Relaxed structures: P63/mmc Re(0001) on P63mc AlN(11-20)

4 cells of Re(0001) on 1 of AlN(11-20), with [1-100] along [0001]; the film is strained by +4.3% and −2.4% in the plane and −0.6% along its normal. The learned potential PET-MAD placed the film on the substrate, for up to three pairs of terminations. DFT then relaxed up to 6 Å on each side of the interface, with the rest of the substrate held and the rest of the film rigid, and the same atoms of each slab alone.

The interface (Al24N24Re24), relaxed in r2SCAN+rVV10:
72
Lattice="4.9718 0 0 0 5.3721 0 0 0 43.2" pbc="T T F"
N 3.107 0.896 6.543
N 0.623 4.478 6.544
Al 4.869 0.734 6.714
Al 2.385 4.64 6.711
Al 2.488 1.804 8.026
Al 0.001 3.568 8.025
N 0.591 1.79 8.063
N 3.077 3.582 8.062
N 3.063 0.905 9.619
Al 4.963 0.891 9.638
N 0.577 4.468 9.618
Al 2.478 4.482 9.637
N 0.582 1.79 11.171
Al 2.478 1.794 11.173
N 3.068 3.582 11.171
Al 4.963 3.579 11.173
N 3.066 0.895 12.72
Al 4.963 0.895 12.72
N 0.58 4.477 12.72
Al 2.478 4.477 12.72
N 0.58 1.791 14.271
Al 2.478 1.791 14.271
N 3.066 3.581 14.271
Al 4.963 3.581 14.271
N 3.066 0.895 15.821
Al 4.963 0.895 15.821
N 0.58 4.477 15.821
Al 2.478 4.477 15.821
N 0.58 1.791 17.372
Al 2.478 1.791 17.372
N 3.066 3.581 17.372
Al 4.963 3.581 17.372
N 3.065 0.893 18.923
Al 4.963 0.897 18.925
N 0.579 4.479 18.923
Al 2.477 4.475 18.925
N 0.579 1.796 20.472
Al 2.474 1.788 20.475
N 3.065 3.576 20.472
Al 4.96 3.584 20.475
N 3.079 0.86 22.015
Al 4.959 0.907 22.034
N 0.593 4.512 22.015
Al 2.473 4.466 22.033
Al 2.471 1.77 23.522
N 0.62 1.867 23.479
N 3.105 3.505 23.478
Al 4.957 3.601 23.521
Re 0.594 1.833 25.593
Re 3.08 3.55 25.588
Re 3.168 0.69 25.897
Re 0.681 4.692 25.896
Re 2.187 2.053 27.822
Re 4.671 3.332 27.822
Re 4.732 0.706 28.02
Re 2.246 4.679 28.02
Re 3.118 0.692 30.175
Re 0.66 2.023 30.168
Re 3.145 3.363 30.169
Re 0.632 4.693 30.176
Re 4.712 0.678 32.336
Re 2.226 2.021 32.336
Re 4.712 3.364 32.336
Re 2.226 4.707 32.336
Re 3.08 0.68 34.589
Re 0.594 2.023 34.589
Re 3.08 3.366 34.589
Re 0.594 4.709 34.589
Re 4.704 0.682 36.688
Re 2.219 2.025 36.688
Re 4.704 3.368 36.688
Re 2.219 4.711 36.688

The strained slab of P63/mmc Re(0001) alone (Re24), relaxed in r2SCAN+rVV10:
24
Lattice="4.9718 0 0 0 5.3721 0 0 0 24" pbc="T T F"
Re 3.129 0.678 6.559
Re 0.643 2.021 6.559
Re 3.129 3.363 6.559
Re 0.643 4.707 6.559
Re 4.748 0.678 8.642
Re 2.262 2.021 8.642
Re 4.748 3.363 8.642
Re 2.262 4.707 8.642
Re 3.127 0.677 10.939
Re 0.641 2.02 10.939
Re 3.127 3.363 10.939
Re 0.641 4.706 10.939
Re 4.719 0.676 13.095
Re 2.233 2.019 13.095
Re 4.719 3.362 13.095
Re 2.233 4.706 13.095
Re 3.087 0.679 15.347
Re 0.601 2.022 15.347
Re 3.087 3.365 15.347
Re 0.601 4.708 15.347
Re 4.711 0.68 17.446
Re 2.225 2.023 17.446
Re 4.711 3.366 17.446
Re 2.225 4.709 17.446
